Relaxed structures from a DFT study of Zn on Si's site in SiC (P63mc)

They can include metastable forms and reference structures, such as a clean host or a free molecule. Learned potentials proposed many of the starting structures, and made any amorphous part.

A periodic cell (C200Si199Zn, charge -1, net moment 1 μB), relaxed in r2SCAN:
400
Lattice="15.3893 0 0 -7.6947 13.3275 0 0 0 20.1545" pbc="T T T"
Si 0 0 0.001
Si 6.155 0 -0.001
Si 9.233 0 -0.001
Si -1.539 2.665 0.001
Si 1.539 2.665 0.001
Si 7.694 2.666 -0.001
Si -3.079 5.33 0
Si 0 5.329 0
Si 3.078 5.33 0
Si 6.156 5.331 0
Si 9.233 5.331 0
Si -4.618 7.996 0.001
Si 4.617 7.996 0.001
Si 7.694 7.997 0.001
Si -6.156 10.662 0.001
Si -3.079 10.661 0
Si 0 10.661 -0.001
Si 3.078 10.661 0
Si 6.156 10.662 0.001
C 0 0 1.888
C 6.156 -0.001 1.887
C 9.233 -0.001 1.887
C 1.541 2.663 1.885
C 4.62 2.666 1.882
C 7.694 2.665 1.887
C 10.768 2.666 1.882
C 13.848 2.663 1.885
C 0 5.33 1.886
C 3.079 5.33 1.887
C 6.156 5.331 1.889
C 9.233 5.331 1.889
C 12.31 5.33 1.887
C -4.618 7.996 1.889
C -1.541 7.997 1.884
C 1.541 7.997 1.884
C 4.617 7.996 1.889
C 7.694 7.997 1.889
C -6.156 10.662 1.889
C -3.078 10.661 1.888
C 0 10.661 1.887
C 3.078 10.661 1.888
C 6.156 10.662 1.889
C -4.616 13.323 1.882
C 4.616 13.323 1.882
Si 0 1.778 2.527
Si 3.084 1.773 2.513
Si 6.156 1.776 2.519
Si 9.233 1.776 2.519
Si 12.305 1.773 2.513
Si -1.541 4.439 2.52
Si 1.541 4.439 2.52
Si 4.617 4.441 2.52
Si 7.694 4.442 2.521
Si 10.772 4.441 2.52
Si -3.079 7.106 2.52
Si 0 7.109 2.511
Si 3.078 7.106 2.52
Si 6.156 7.107 2.521
Si 9.233 7.107 2.521
Si -4.618 9.773 2.521
Si -1.539 9.772 2.519
Si 1.539 9.772 2.519
Si 4.617 9.773 2.521
Si 7.694 9.774 2.521
Si -6.156 12.441 2.521
Si -3.078 12.438 2.519
Si 0 12.438 2.519
Si 3.078 12.438 2.519
Si 6.156 12.441 2.521
C 0 1.78 4.414
C 3.092 1.769 4.39
C 6.159 1.775 4.411
C 9.23 1.775 4.411
C 12.296 1.769 4.39
C -1.543 4.44 4.409
C 1.543 4.44 4.409
C 4.618 4.441 4.414
C 7.694 4.441 4.415
C 10.771 4.441 4.414
C -3.079 7.107 4.415
C 0 7.118 4.398
C 3.079 7.107 4.415
C 6.156 7.108 4.416
C 9.233 7.108 4.416
C -4.618 9.773 4.415
C -1.54 9.772 4.413
C 1.539 9.772 4.413
C 4.617 9.773 4.415
C 7.694 9.775 4.416
C -6.156 12.441 4.415
C -3.076 12.435 4.412
C 0 12.436 4.413
C 3.075 12.435 4.412
C 6.155 12.441 4.415
Si 0 0.01 5.043
Si 3.081 0.003 5.037
Si 12.308 0.003 5.037
Si 1.553 2.658 5.048
Si 4.618 2.66 5.039
Si 7.694 2.663 5.039
Si 10.771 2.66 5.039
Si 13.836 2.658 5.048
Si -3.076 5.327 5.042
Si 0 5.326 5.02
Si 3.075 5.327 5.042
Si 6.155 5.329 5.04
Si 9.234 5.329 5.04
Si -4.617 7.996 5.04
Si -1.539 7.994 5.037
Si 1.539 7.994 5.037
Si 4.617 7.996 5.04
Si 7.694 7.998 5.04
Si -6.156 10.666 5.04
Si -3.078 10.661 5.038
Si 0 10.659 5.038
Si 3.078 10.661 5.038
Si 6.156 10.666 5.04
Si -1.539 13.326 5.037
Si 1.538 13.326 5.037
C 0 0.011 6.929
C 1.662 2.62 6.872
C 13.727 2.62 6.872
C 4.646 2.666 6.927
C 7.694 2.665 6.928
C 10.743 2.666 6.927
C 3.086 5.329 6.929
C 6.159 5.332 6.929
C 9.23 5.332 6.928
C 12.303 5.329 6.929
C 0 5.496 6.861
C -1.546 8.006 6.927
C 1.545 8.006 6.927
C 4.62 7.998 6.929
C 7.694 7.999 6.928
C 10.769 7.998 6.929
C -6.157 10.665 6.928
C -3.077 10.66 6.927
C 0 10.659 6.927
C 3.076 10.66 6.927
C 6.157 10.665 6.928
C -4.605 13.315 6.926
C -1.536 13.324 6.926
C 1.535 13.324 6.926
C 4.605 13.315 6.926
Si 1.549 0.911 7.55
Si 13.84 0.911 7.55
Si 3.085 3.536 7.549
Si 12.304 3.536 7.549
Si 4.62 0.891 7.555
Si 7.694 0.888 7.556
Si 10.769 0.891 7.555
Zn 0 3.49 7.59
Si 6.163 3.552 7.557
Si 9.226 3.552 7.557
Si -1.553 6.214 7.568
Si 1.552 6.214 7.568
Si 4.618 6.217 7.559
Si 7.694 6.221 7.558
Si 10.771 6.217 7.559
Si -3.084 8.886 7.561
Si 0 8.881 7.56
Si 3.083 8.886 7.561
Si 6.157 8.889 7.558
Si 9.232 8.889 7.558
Si -1.539 11.55 7.557
Si 1.538 11.55 7.557
Si -4.616 11.551 7.558
Si 4.616 11.551 7.558
Si 7.694 11.565 7.557
C 1.54 0.897 9.453
C 4.618 0.889 9.453
C 7.694 0.889 9.454
C 10.77 0.889 9.453
C 13.848 0.897 9.453
C 3.081 3.554 9.454
C 6.157 3.555 9.455
C 9.231 3.555 9.455
C 12.308 3.554 9.454
C -1.539 6.219 9.46
C 1.539 6.219 9.46
C 4.618 6.221 9.455
C 7.694 6.222 9.455
C 10.771 6.221 9.455
C -3.079 8.886 9.456
C 0 8.884 9.455
C 3.078 8.886 9.456
C 6.156 8.888 9.455
C 9.233 8.888 9.455
C -4.617 11.553 9.455
C -1.539 11.55 9.454
C 1.538 11.55 9.454
C 4.616 11.553 9.455
C 7.694 11.556 9.454
C 0 3.563 9.596
Si 0 0.014 10.069
Si 3.073 0.009 10.073
Si 6.154 0.002 10.075
Si 9.235 0.002 10.075
Si 12.316 0.009 10.073
Si -1.526 2.682 10.089
Si 1.525 2.683 10.088
Si 4.612 2.668 10.075
Si 7.694 2.667 10.076
Si 10.776 2.668 10.075
Si 0 5.313 10.096
Si 3.076 5.325 10.074
Si 6.155 5.331 10.076
Si 9.233 5.331 10.076
Si 12.313 5.325 10.074
Si -4.618 7.997 10.076
Si -1.539 7.992 10.078
Si 1.538 7.992 10.078
Si 4.617 7.997 10.076
Si 7.694 7.999 10.076
Si -6.157 10.667 10.075
Si -3.08 10.664 10.076
Si 0 10.661 10.076
Si 3.079 10.664 10.076
Si 6.157 10.667 10.075
C 0 0.004 11.966
C 3.079 0.001 11.968
C 6.156 0 11.967
C 9.233 0 11.967
C 12.31 0.001 11.968
C 1.552 2.661 11.99
C 4.619 2.665 11.969
C 7.694 2.666 11.968
C 10.77 2.665 11.969
C 13.837 2.661 11.99
C -3.078 5.332 11.969
C 0 5.35 11.993
C 3.078 5.332 11.969
C 6.156 5.332 11.967
C 9.233 5.332 11.967
C -4.617 7.998 11.967
C -1.539 7.999 11.97
C 1.539 7.999 11.97
C 4.617 7.998 11.967
C 7.694 7.998 11.967
C -6.156 10.664 11.966
C -3.078 10.663 11.967
C 0 10.663 11.967
C 3.078 10.663 11.967
C 6.156 10.664 11.966
Si 0 1.783 12.599
Si 3.08 1.778 12.605
Si 6.155 1.778 12.596
Si 9.234 1.778 12.596
Si 12.309 1.778 12.605
Si -1.537 4.443 12.601
Si 1.536 4.443 12.601
Si 4.615 4.442 12.596
Si 7.694 4.443 12.596
Si 10.774 4.442 12.596
Si -3.077 7.107 12.596
Si 0 7.113 12.608
Si 3.077 7.107 12.596
Si 6.155 7.109 12.596
Si 9.233 7.109 12.596
Si -4.618 9.775 12.595
Si -1.54 9.774 12.596
Si 1.539 9.774 12.596
Si 4.617 9.775 12.595
Si 7.694 9.776 12.595
Si -6.157 12.444 12.594
Si -3.079 12.441 12.595
Si 0 12.44 12.595
Si 3.079 12.441 12.595
Si 6.156 12.444 12.594
C 0 1.777 14.498
C 3.082 1.775 14.501
C 6.156 1.777 14.493
C 9.232 1.777 14.493
C 12.306 1.775 14.501
C -1.54 4.444 14.5
C 1.54 4.444 14.5
C 4.617 4.443 14.494
C 7.694 4.443 14.493
C 10.772 4.443 14.494
C -3.078 7.109 14.494
C 0 7.115 14.503
C 3.077 7.109 14.494
C 6.156 7.109 14.493
C 9.233 7.109 14.493
C -4.617 9.775 14.492
C -1.54 9.775 14.493
C 1.539 9.775 14.493
C 4.617 9.775 14.492
C 7.694 9.775 14.492
C -6.156 12.44 14.493
C -3.078 12.439 14.493
C 0 12.439 14.492
C 3.077 12.439 14.493
C 6.155 12.44 14.493
Si 0 0.002 15.115
Si 3.078 0 15.117
Si 6.155 0 15.114
Si 9.233 0 15.114
Si 12.31 0 15.117
Si -1.54 2.666 15.117
Si 1.54 2.666 15.116
Si 4.618 2.665 15.117
Si 7.694 2.666 15.115
Si 10.771 2.665 15.117
Si -3.078 5.331 15.117
Si 0 5.333 15.117
Si 3.077 5.331 15.117
Si 6.155 5.331 15.115
Si 9.234 5.331 15.115
Si -4.617 7.997 15.115
Si -1.54 7.999 15.118
Si 1.539 7.999 15.118
Si 4.616 7.997 15.115
Si 7.694 7.998 15.114
Si -6.156 10.664 15.114
Si -3.078 10.663 15.114
Si 0 10.663 15.115
Si 3.078 10.663 15.114
Si 6.156 10.664 15.114
C 0 -0.001 17.006
C 3.078 -0.001 17.006
C 6.156 0 17.004
C 9.233 0 17.004
C 12.311 -0.001 17.006
C -1.54 2.666 17.007
C 1.539 2.666 17.007
C 4.618 2.666 17.007
C 7.694 2.666 17.004
C 10.771 2.666 17.007
C -3.079 5.332 17.006
C 0 5.332 17.007
C 3.079 5.332 17.006
C 6.156 5.332 17.005
C 9.233 5.332 17.005
C -4.618 7.997 17.005
C -1.541 7.998 17.007
C 1.54 7.998 17.007
C 4.617 7.997 17.005
C 7.694 7.997 17.005
C -6.156 10.662 17.004
C -3.078 10.662 17.004
C 0 10.662 17.005
C 3.078 10.662 17.004
C 6.156 10.662 17.004
Si 1.538 0.889 17.636
Si 4.617 0.889 17.635
Si 7.694 0.889 17.635
Si 10.772 0.889 17.635
Si 13.85 0.889 17.636
Si 0 3.554 17.636
Si 3.078 3.554 17.636
Si 6.156 3.555 17.635
Si 9.233 3.555 17.635
Si 12.311 3.554 17.636
Si -1.54 6.219 17.636
Si 1.539 6.219 17.636
Si 4.617 6.22 17.636
Si 7.694 6.22 17.635
Si 10.772 6.22 17.636
Si -3.079 8.885 17.635
Si 0 8.885 17.636
Si 3.079 8.885 17.635
Si 6.156 8.886 17.635
Si 9.233 8.886 17.635
Si -4.617 11.55 17.635
Si 4.617 11.55 17.635
Si -1.539 11.551 17.635
Si 1.539 11.551 17.635
Si 7.694 11.551 17.636
C 1.539 0.888 19.53
C 4.617 0.888 19.529
C 7.694 0.889 19.53
C 10.772 0.888 19.529
C 13.85 0.888 19.53
C 0 3.553 19.53
C 3.078 3.554 19.53
C 6.157 3.555 19.529
C 9.232 3.555 19.529
C 12.311 3.554 19.53
C -1.54 6.219 19.531
C 1.539 6.219 19.531
C 4.617 6.22 19.531
C 7.694 6.22 19.531
C 10.771 6.22 19.531
C -3.079 8.885 19.53
C 0 8.885 19.53
C 3.079 8.885 19.53
C 6.156 8.885 19.531
C 9.233 8.885 19.531
C -4.617 11.549 19.529
C -1.539 11.55 19.53
C 1.539 11.55 19.53
C 4.617 11.549 19.529
C 7.694 11.55 19.531
Si 4.618 2.666 20.152
Si 10.771 2.666 20.152
Si -1.541 7.996 20.152
Si 1.54 7.996 20.152
Si -4.617 13.326 20.152
Si 4.617 13.326 20.152

A periodic cell (C200Si199Zn, charge -2), relaxed in r2SCAN:
400
Lattice="15.3893 0 0 -7.6947 13.3275 0 0 0 20.1545" pbc="T T T"
Si -0.001 0.001 0.004
Si 3.077 -0.001 0
Si 6.155 0.001 0.001
Si 9.233 0.001 0.001
Si 12.312 -0.001 0
Si -1.539 2.667 0.006
Si 1.538 2.666 0.006
Si 4.617 2.667 0
Si 7.694 2.667 0.001
Si 10.771 2.667 0
Si -3.077 5.331 0.005
Si -0.001 5.331 0.006
Si 3.076 5.331 0.005
Si 6.155 5.332 0.002
Si 9.233 5.332 0.002
Si -4.617 7.997 0.002
Si -1.541 7.997 0
Si 1.54 7.997 0
Si 4.616 7.997 0.002
Si 7.694 7.997 0.002
Si -6.156 10.662 0.002
Si -3.079 10.662 0.001
Si -0.001 10.662 0.001
Si 3.078 10.662 0.001
Si 6.156 10.662 0.002
C -0.001 0.001 1.889
C 6.155 0 1.886
C 9.233 0 1.886
C 1.539 2.665 1.888
C 4.619 2.667 1.882
C 7.694 2.666 1.887
C 10.769 2.667 1.882
C 13.849 2.666 1.888
C -3.078 5.331 1.889
C -0.001 5.333 1.888
C 3.077 5.331 1.889
C 6.155 5.332 1.889
C 9.233 5.332 1.889
C -4.617 7.997 1.889
C -1.542 7.999 1.882
C 1.541 7.999 1.882
C 4.616 7.997 1.889
C 7.694 7.997 1.889
C -6.156 10.662 1.889
C -3.079 10.662 1.887
C -0.001 10.662 1.886
C 3.078 10.662 1.887
C 6.155 10.662 1.889
C -4.617 13.325 1.882
C 4.616 13.325 1.882
Si -0.001 1.78 2.534
Si 3.081 1.775 2.519
Si 6.155 1.778 2.521
Si 9.234 1.778 2.521
Si 12.307 1.775 2.519
Si -1.537 4.442 2.534
Si 1.536 4.442 2.534
Si 4.614 4.442 2.524
Si 7.694 4.443 2.523
Si 10.774 4.442 2.524
Si -3.077 7.107 2.524
Si -0.001 7.113 2.519
Si 3.075 7.107 2.524
Si 6.155 7.108 2.523
Si 9.234 7.108 2.523
Si -4.617 9.774 2.523
Si -1.54 9.773 2.521
Si 1.539 9.773 2.521
Si 4.616 9.774 2.523
Si 7.694 9.775 2.523
Si -6.157 12.442 2.524
Si -3.079 12.439 2.521
Si 0 12.439 2.52
Si 3.078 12.44 2.521
Si 6.156 12.442 2.524
C -0.001 1.779 4.417
C 3.09 1.77 4.392
C 6.158 1.777 4.412
C 9.23 1.777 4.412
C 12.298 1.77 4.392
C -1.538 4.442 4.417
C 1.537 4.442 4.417
C 4.616 4.442 4.415
C 7.694 4.443 4.416
C 10.772 4.442 4.415
C -3.078 7.109 4.415
C -0.001 7.123 4.392
C 3.077 7.109 4.415
C 6.155 7.108 4.416
C 9.233 7.108 4.416
C -4.617 9.774 4.416
C -1.54 9.777 4.412
C 1.539 9.777 4.412
C 4.616 9.774 4.416
C 7.694 9.774 4.416
C -6.156 12.44 4.415
C -3.076 12.437 4.412
C 0 12.439 4.412
C 3.075 12.437 4.412
C 6.154 12.44 4.415
Si -0.001 0.011 5.048
Si 3.08 0.004 5.042
Si 6.155 0 5.038
Si 9.233 0 5.038
Si 12.308 0.005 5.042
Si 4.614 2.662 5.042
Si 7.694 2.664 5.041
Si 10.774 2.662 5.042
Si -3.069 5.326 5.048
Si 3.068 5.326 5.048
Si 6.152 5.329 5.042
Si 9.236 5.329 5.042
Si -4.614 7.995 5.042
Si -1.535 7.997 5.042
Si 1.533 7.997 5.042
Si 4.613 7.995 5.042
Si 7.694 7.997 5.041
Si -6.156 10.666 5.042
Si -3.077 10.663 5.041
Si -0.001 10.662 5.038
Si 3.076 10.663 5.04
Si 6.155 10.666 5.042
Si 1.549 2.66 5.067
Si 13.84 2.66 5.067
Si -0.001 5.343 5.067
C -0.001 0.002 6.93
C 6.158 -0.001 6.926
C 9.23 -0.001 6.926
C 1.657 2.597 6.882
C 13.731 2.598 6.882
C 4.642 2.667 6.929
C 7.694 2.667 6.929
C 10.747 2.667 6.929
C -3.077 5.331 6.93
C 3.076 5.331 6.93
C 6.156 5.333 6.929
C 9.232 5.333 6.929
C -0.001 5.469 6.881
C -1.553 8.018 6.928
C 1.552 8.018 6.929
C 4.618 7.997 6.929
C 7.694 7.997 6.929
C 10.77 7.997 6.929
C -3.079 10.662 6.928
C -0.001 10.665 6.926
C 3.078 10.662 6.928
C 6.156 10.661 6.929
C 9.233 10.661 6.929
C -4.606 13.305 6.929
C 4.605 13.306 6.929
Si 1.551 0.911 7.544
Si 13.838 0.911 7.544
Si 3.065 3.533 7.544
Si 12.324 3.533 7.544
Si -1.515 6.22 7.544
Si 1.513 6.22 7.544
Si 4.614 0.89 7.552
Si 7.694 0.889 7.555
Si 10.774 0.89 7.552
Zn -0.001 3.555 7.564
Si 6.158 3.552 7.556
Si 9.23 3.552 7.556
Si 4.606 6.214 7.556
Si 7.694 6.219 7.557
Si 10.782 6.214 7.556
Si -3.077 8.889 7.555
Si -0.001 8.883 7.552
Si 3.076 8.889 7.555
Si 6.155 8.886 7.557
Si 9.234 8.886 7.557
Si -4.613 11.55 7.556
Si -1.54 11.55 7.555
Si 1.539 11.551 7.554
Si 4.612 11.55 7.555
Si 7.694 11.563 7.556
C 1.54 0.891 9.453
C 4.617 0.889 9.453
C 7.694 0.889 9.453
C 10.771 0.889 9.453
C 13.848 0.891 9.453
C 3.076 3.552 9.453
C 6.156 3.554 9.455
C 9.232 3.554 9.455
C 12.312 3.552 9.453
C -1.537 6.221 9.453
C 1.535 6.221 9.453
C 4.616 6.22 9.454
C 7.694 6.22 9.454
C 10.772 6.22 9.454
C -3.079 8.886 9.455
C -0.001 8.886 9.453
C 3.078 8.886 9.455
C 6.155 8.885 9.454
C 9.233 8.885 9.454
C -4.617 11.55 9.455
C -1.539 11.551 9.453
C 1.538 11.551 9.453
C 4.616 11.55 9.455
C 7.694 11.551 9.454
C -0.001 3.554 9.604
Si -0.001 0.012 10.065
Si 3.07 0.007 10.071
Si 6.153 0.002 10.072
Si 9.236 0.002 10.072
Si 12.318 0.007 10.071
Si -1.518 2.679 10.082
Si 1.516 2.679 10.082
Si 4.607 2.669 10.071
Si 7.694 2.668 10.074
Si 10.782 2.669 10.071
Si -3.068 5.325 10.064
Si -0.001 5.306 10.081
Si 3.067 5.325 10.065
Si 6.152 5.331 10.072
Si 9.236 5.331 10.072
Si -4.615 7.995 10.072
Si -1.537 7.987 10.071
Si 1.536 7.987 10.071
Si 4.614 7.995 10.072
Si 7.694 7.997 10.073
Si -6.157 10.665 10.073
Si -3.08 10.661 10.074
Si -0.001 10.659 10.072
Si 3.079 10.662 10.074
Si 6.156 10.665 10.072
C -0.001 0.002 11.966
C 3.079 -0.001 11.968
C 6.156 0 11.966
C 9.233 0 11.966
C 12.309 0 11.968
C 1.553 2.658 11.991
C 4.618 2.665 11.968
C 7.694 2.665 11.967
C 10.77 2.665 11.968
C 13.835 2.658 11.991
C -3.077 5.331 11.966
C -0.001 5.348 11.991
C 3.076 5.331 11.966
C 6.155 5.331 11.966
C 9.233 5.331 11.966
C -4.617 7.997 11.966
C -1.539 7.999 11.968
C 1.538 7.999 11.968
C 4.616 7.997 11.966
C 7.694 7.997 11.966
C -6.156 10.663 11.967
C -3.078 10.663 11.967
C -0.001 10.663 11.966
C 3.077 10.663 11.967
C 6.155 10.663 11.966
Si -0.001 1.782 12.596
Si 3.078 1.777 12.603
Si 6.154 1.778 12.593
Si 9.234 1.779 12.593
Si 12.31 1.777 12.603
Si -1.535 4.44 12.596
Si 1.534 4.441 12.596
Si 4.612 4.442 12.592
Si 7.694 4.443 12.593
Si 10.776 4.442 12.592
Si -3.076 7.106 12.592
Si -0.001 7.109 12.603
Si 3.074 7.106 12.592
Si 6.154 7.108 12.593
Si 9.234 7.108 12.593
Si -4.617 9.774 12.593
Si -1.54 9.772 12.593
Si 1.539 9.772 12.593
Si 4.616 9.774 12.593
Si 7.694 9.775 12.593
Si -6.158 12.443 12.592
Si -3.08 12.44 12.593
Si -0.001 12.439 12.593
Si 3.079 12.44 12.593
Si 6.156 12.443 12.592
C -0.001 1.776 14.499
C 3.083 1.774 14.502
C 6.156 1.777 14.493
C 9.232 1.777 14.493
C 12.306 1.774 14.502
C -1.54 4.443 14.499
C 1.539 4.444 14.499
C 4.616 4.443 14.493
C 7.694 4.443 14.492
C 10.772 4.443 14.493
C -3.078 7.109 14.493
C -0.001 7.115 14.502
C 3.077 7.109 14.493
C 6.155 7.109 14.492
C 9.233 7.109 14.492
C -4.617 9.774 14.492
C -1.54 9.775 14.493
C 1.538 9.775 14.493
C 4.616 9.774 14.492
C 7.694 9.774 14.492
C -6.156 12.44 14.493
C -3.078 12.439 14.493
C -0.001 12.439 14.492
C 3.077 12.439 14.493
C 6.155 12.44 14.493
Si -0.001 0.002 15.115
Si 3.078 0 15.117
Si 6.155 0 15.114
Si 9.233 0 15.114
Si 12.31 0 15.117
Si 1.539 2.665 15.115
Si 4.617 2.665 15.117
Si 7.694 2.666 15.113
Si 10.771 2.665 15.117
Si 13.849 2.665 15.116
Si -3.077 5.331 15.115
Si -0.001 5.333 15.116
Si 3.076 5.331 15.115
Si 6.154 5.331 15.113
Si 9.234 5.331 15.113
Si -4.616 7.996 15.113
Si -1.539 7.998 15.117
Si 1.538 7.998 15.117
Si 4.615 7.997 15.113
Si 7.694 7.997 15.113
Si -6.156 10.663 15.113
Si -3.078 10.662 15.113
Si -0.001 10.663 15.114
Si 3.077 10.663 15.113
Si 6.155 10.663 15.113
C -0.001 -0.001 17.006
C 3.077 -0.001 17.007
C 6.155 0 17.004
C 9.233 0 17.004
C 12.311 -0.001 17.007
C -1.54 2.666 17.007
C 1.539 2.666 17.007
C 4.618 2.667 17.007
C 7.694 2.666 17.004
C 10.771 2.667 17.007
C -3.079 5.332 17.006
C -0.001 5.332 17.007
C 3.078 5.332 17.006
C 6.156 5.332 17.004
C 9.233 5.332 17.004
C -4.618 7.997 17.004
C -1.541 7.998 17.007
C 1.54 7.998 17.007
C 4.617 7.997 17.004
C 7.694 7.997 17.004
C -6.157 10.662 17.004
C -3.079 10.662 17.004
C -0.001 10.663 17.004
C 3.078 10.662 17.004
C 6.156 10.662 17.004
Si 1.538 0.889 17.637
Si 4.616 0.889 17.636
Si 7.694 0.889 17.635
Si 10.772 0.889 17.636
Si 13.85 0.889 17.637
Si -0.001 3.554 17.638
Si 3.077 3.555 17.637
Si 6.156 3.555 17.636
Si 9.233 3.555 17.636
Si 12.311 3.555 17.638
Si -1.539 6.22 17.637
Si 1.538 6.219 17.638
Si 4.616 6.22 17.637
Si 7.694 6.22 17.636
Si 10.772 6.22 17.636
Si -3.079 8.885 17.636
Si -0.001 8.885 17.636
Si 3.078 8.885 17.636
Si 6.155 8.885 17.636
Si 9.233 8.885 17.635
Si -4.618 11.55 17.636
Si -1.54 11.551 17.635
Si 1.539 11.551 17.635
Si 4.617 11.55 17.636
Si 7.694 11.551 17.636
C 1.538 0.889 19.531
C 4.616 0.889 19.529
C 7.694 0.889 19.53
C 10.772 0.889 19.53
C 13.85 0.889 19.531
C -0.001 3.555 19.531
C 3.077 3.555 19.531
C 6.156 3.556 19.529
C 9.232 3.556 19.529
C 12.311 3.555 19.531
C -1.54 6.22 19.531
C 1.539 6.22 19.531
C 4.617 6.22 19.531
C 7.694 6.22 19.531
C 10.772 6.22 19.531
C -3.08 8.886 19.529
C -0.001 8.885 19.53
C 3.079 8.886 19.529
C 6.156 8.885 19.531
C 9.233 8.885 19.531
C -4.618 11.549 19.529
C 4.617 11.549 19.529
C -1.54 11.551 19.53
C 1.539 11.551 19.53
C 7.694 11.551 19.531
